Relaxed structures: Hf(0001) on ThO2(111) (fluorite structure)

The metal film is strained to fit the substrate, and the learned potential PET-MAD placed it. DFT then relaxed the substrate's upper half and the film's two nearest planes, with the rest of the film rigid.

The substrate's slab alone (54 O and 27 Th atoms), relaxed in r2SCAN+rVV10:
81
Lattice="5.9258 10.2637 0 -11.8516 0 0 0 0 28.7774" pbc="T T F"
O -7.902 2.281 5.5
O -3.952 2.281 5.5
O -0.001 2.281 5.5
O -5.927 5.703 5.5
O -1.977 5.703 5.5
O 1.974 5.703 5.5
O -3.952 9.124 5.5
O -0.001 9.124 5.5
O 3.949 9.124 5.5
Th -9.879 1.142 6.263
Th -5.928 1.142 6.263
Th -1.977 1.142 6.263
Th -7.903 4.563 6.263
Th -3.953 4.563 6.263
Th -0.002 4.563 6.263
Th -5.928 7.984 6.263
Th -1.977 7.984 6.263
Th 1.973 7.984 6.263
O -7.902 0 7.082
O -3.952 0 7.082
O -0.001 0 7.082
O -5.927 3.421 7.082
O -1.977 3.421 7.082
O 1.974 3.421 7.082
O -3.952 6.842 7.082
O -0.001 6.842 7.082
O 3.949 6.842 7.082
O -9.876 1.14 8.637
O -5.926 1.14 8.637
O -1.975 1.14 8.637
O -7.901 4.561 8.637
O -3.951 4.561 8.637
O 0 4.561 8.637
O -5.926 7.982 8.637
O -1.975 7.982 8.637
O 1.975 7.982 8.637
Th -7.901 0 9.46
Th -3.95 0 9.46
Th 0 0 9.46
Th -5.926 3.421 9.46
Th -1.975 3.421 9.46
Th 1.975 3.421 9.46
Th -3.951 6.842 9.46
Th 0 6.842 9.46
Th 3.95 6.842 9.46
O -7.901 2.28 10.284
O -3.95 2.28 10.284
O 0 2.28 10.284
O -5.925 5.702 10.284
O -1.975 5.702 10.284
O 1.976 5.702 10.284
O -3.95 9.123 10.284
O 0 9.123 10.284
O 3.951 9.123 10.284
O -7.9 0.001 11.839
O -3.95 0.001 11.839
O 0.001 0.001 11.839
O -5.925 3.422 11.839
O -1.974 3.422 11.839
O 1.976 3.422 11.839
O -3.95 6.843 11.839
O 0.001 6.843 11.839
O 3.952 6.843 11.839
Th -7.901 2.282 12.657
Th -3.95 2.282 12.657
Th 0 2.282 12.657
Th -5.926 5.703 12.657
Th -1.975 5.703 12.657
Th 1.976 5.703 12.657
Th -3.95 9.124 12.657
Th 0 9.124 12.657
Th 3.951 9.124 12.657
O -9.875 1.141 13.42
O -5.925 1.141 13.42
O -1.974 1.141 13.42
O -7.9 4.563 13.42
O -3.95 4.563 13.42
O 0.001 4.563 13.42
O -5.925 7.984 13.42
O -1.974 7.984 13.42
O 1.976 7.984 13.42

The strained film alone (52 Hf atoms), relaxed in r2SCAN+rVV10:
52
Lattice="5.9258 10.2637 0 -11.8516 0 0 0 0 28.7774" pbc="T T F"
Hf -3.977 4.427 15.847
Hf -0.786 5.217 15.85
Hf -3.065 7.587 15.849
Hf -8.079 0.48 15.853
Hf -4.89 1.264 15.851
Hf -1.698 2.058 15.854
Hf 1.492 2.848 15.856
Hf -7.168 3.638 15.852
Hf 2.406 6.006 15.852
Hf -6.258 6.797 15.852
Hf 0.124 8.374 15.853
Hf 3.317 9.161 15.852
Hf -5.346 9.955 15.855
Hf -3.067 0.743 18.172
Hf 0.124 1.535 18.175
Hf -8.535 2.323 18.173
Hf -5.344 3.111 18.171
Hf -2.154 3.903 18.172
Hf 1.037 4.693 18.173
Hf -7.624 5.481 18.173
Hf -4.434 6.271 18.171
Hf -1.244 7.059 18.172
Hf 1.948 7.849 18.174
Hf -6.714 8.639 18.174
Hf -3.523 9.429 18.173
Hf -0.331 10.217 18.174
Hf -8.084 0.485 20.743
Hf -4.893 1.274 20.743
Hf -1.702 2.064 20.743
Hf 1.489 2.853 20.743
Hf -7.172 3.643 20.743
Hf -3.981 4.432 20.743
Hf -0.79 5.222 20.743
Hf 2.4 6.011 20.743
Hf -6.26 6.801 20.743
Hf -3.069 7.59 20.743
Hf 0.121 8.38 20.743
Hf 3.312 9.169 20.743
Hf -5.349 9.959 20.743
Hf -3.07 0.748 23.257
Hf 0.121 1.537 23.257
Hf -8.539 2.327 23.257
Hf -5.349 3.116 23.257
Hf -2.158 3.906 23.257
Hf 1.033 4.695 23.257
Hf -7.628 5.485 23.257
Hf -4.437 6.274 23.257
Hf -1.246 7.064 23.257
Hf 1.945 7.853 23.257
Hf -6.716 8.643 23.257
Hf -3.525 9.432 23.257
Hf -0.335 10.222 23.257
